Relaxed crystal structures

Bi14O20(SO4) (Cm), relaxed in r2SCAN+rVV10:
{"group": "Cm", "cell": {"a": 12.195, "b": 17.2, "c": 8.616, "beta": 134.95}, "sites": [["Bi", "2a", 0, 0, 0], ["Bi", "2a", 0.1075, 0, 0.6866], ["Bi", "2a", 0.3425, 0, 0.5739], ["Bi", "2a", 0.7635, 0, 0.1045], ["Bi", "4b", 0.0525, 0.1584, 0.3451], ["Bi", "4b", 0.1602, 0.3325, 0.7408], ["Bi", "4b", 0.2571, 0.1682, 0.1487], ["Bi", "4b", 0.3482, 0.3294, 0.526], ["Bi", "4b", 0.4457, 0.1693, 0.9377], ["S", "2a", 0.5164, 0, 0.3365], ["O", "2a", 0.3471, 0, 0.1314], ["O", "2a", 0.5366, 0, 0.5292], ["O", "4b", 0.0493, 0.3777, 0.8338], ["O", "4b", 0.0518, 0.1225, 0.8399], ["O", "4b", 0.0893, 0.4294, 0.3443], ["O", "4b", 0.1316, 0.2441, 0.1663], ["O", "4b", 0.178, 0.0774, 0.2828], ["O", "4b", 0.232, 0.0789, 0.6496], ["O", "4b", 0.3018, 0.2427, 0.6645], ["O", "4b", 0.3018, 0.2566, 0.0108], ["O", "4b", 0.3699, 0.4229, 0.0328], ["O", "4b", 0.4235, 0.4217, 0.392], ["O", "4b", 0.4806, 0.2569, 0.5135]]}
